Relaxed structures: In0.125Ga0.875Sb/Al0.125Ga0.875Sb on GaSb(001)

Each layer is strained to the substrate's lattice, and an alloy is one quasirandom cell.

A superlattice of the two layers (Al4Ga40In4Sb48), relaxed in r2SCAN:
96
Lattice="8.6394 0 0 0 8.6394 0 0 0 37.0061" pbc="T T T"
Ga 0.031 4.35 0.774
Ga 4.294 4.342 0.794
In 0.028 8.622 0.777
Ga 4.283 8.615 0.786
Sb 6.487 4.411 2.264
Sb 6.389 8.541 2.341
Sb 2.158 4.327 2.366
Sb 2.241 8.639 2.448
Ga 2.181 2.182 3.936
In 6.474 2.177 3.909
Ga 2.175 6.462 3.938
Ga 6.463 6.456 3.924
Sb 0.086 2.159 5.529
Sb 4.322 6.464 5.479
Sb 8.636 6.479 5.454
Sb 4.247 2.169 5.55
Ga 0.013 4.335 7.02
Ga 4.309 4.333 7.024
Ga 0.013 8.622 7.024
Ga 4.308 8.621 7.028
Sb 2.174 4.333 8.546
Sb 6.468 4.32 8.528
Sb 6.481 0 8.551
Sb 2.161 8.627 8.57
Ga 2.178 2.176 10.073
Ga 6.462 2.175 10.073
Ga 2.179 6.465 10.072
Ga 6.46 6.465 10.072
Sb 0.012 6.401 11.546
Sb 0.001 2.243 11.566
Sb 4.319 2.158 11.643
Sb 4.306 6.482 11.624
Ga 0.021 4.335 13.163
Ga 4.307 4.331 13.163
In 0.022 8.63 13.184
Ga 4.3 8.627 13.176
Sb 2.169 4.318 14.731
Sb 6.481 4.4 14.654
Sb 2.253 0.005 14.834
Sb 6.387 8.552 14.755
Ga 2.191 2.19 16.32
In 6.466 2.186 16.325
Ga 6.455 6.447 16.31
Ga 2.185 6.452 16.306
Sb 0.004 6.468 17.814
Sb 0.098 2.171 17.916
Sb 4.315 6.451 17.871
Sb 4.236 2.184 17.967
Ga 0.023 4.348 19.404
Al 0.02 8.612 19.396
Ga 4.296 8.612 19.411
Ga 4.299 4.345 19.459
Sb 6.493 4.33 20.929
Sb 6.474 8.627 20.916
Sb 2.148 4.345 20.979
Sb 2.162 8.613 20.967
Ga 2.158 2.158 22.471
Al 6.48 2.156 22.458
Ga 2.158 6.482 22.517
Ga 6.481 6.481 22.466
Sb 0.004 2.157 24.002
Sb 4.314 2.161 24
Sb 4.33 6.479 24.011
Sb 8.628 6.483 24.013
Ga 4.319 0.002 25.531
Ga 8.637 0.002 25.532
Ga 4.319 4.318 25.53
Ga 8.637 4.318 25.529
Sb 6.481 0.003 27.053
Sb 2.159 4.321 27.052
Sb 6.477 4.318 27.054
Sb 2.156 8.638 27.051
Ga 2.155 2.159 28.574
Ga 6.48 2.16 28.573
Ga 2.156 6.481 28.574
Ga 6.48 6.481 28.574
Sb 4.321 2.148 30.09
Sb 8.634 2.164 30.103
Sb -0.001 6.475 30.106
Sb 4.317 6.491 30.093
Ga 4.32 0.002 31.638
Al 8.633 0.001 31.648
Ga 4.322 4.318 31.585
Ga 8.636 4.318 31.633
Sb 2.185 4.307 33.122
Sb 6.452 4.32 33.137
Sb 2.17 0.014 33.176
Sb 6.465 8.632 33.19
Ga 2.185 6.457 34.642
Ga 2.188 2.185 34.7
Al 6.453 2.178 34.709
Ga 6.45 6.453 34.696
Sb 0.025 6.398 36.136
Sb 0.012 2.253 36.19
Sb 4.288 6.473 36.235
Sb 4.307 2.164 36.289
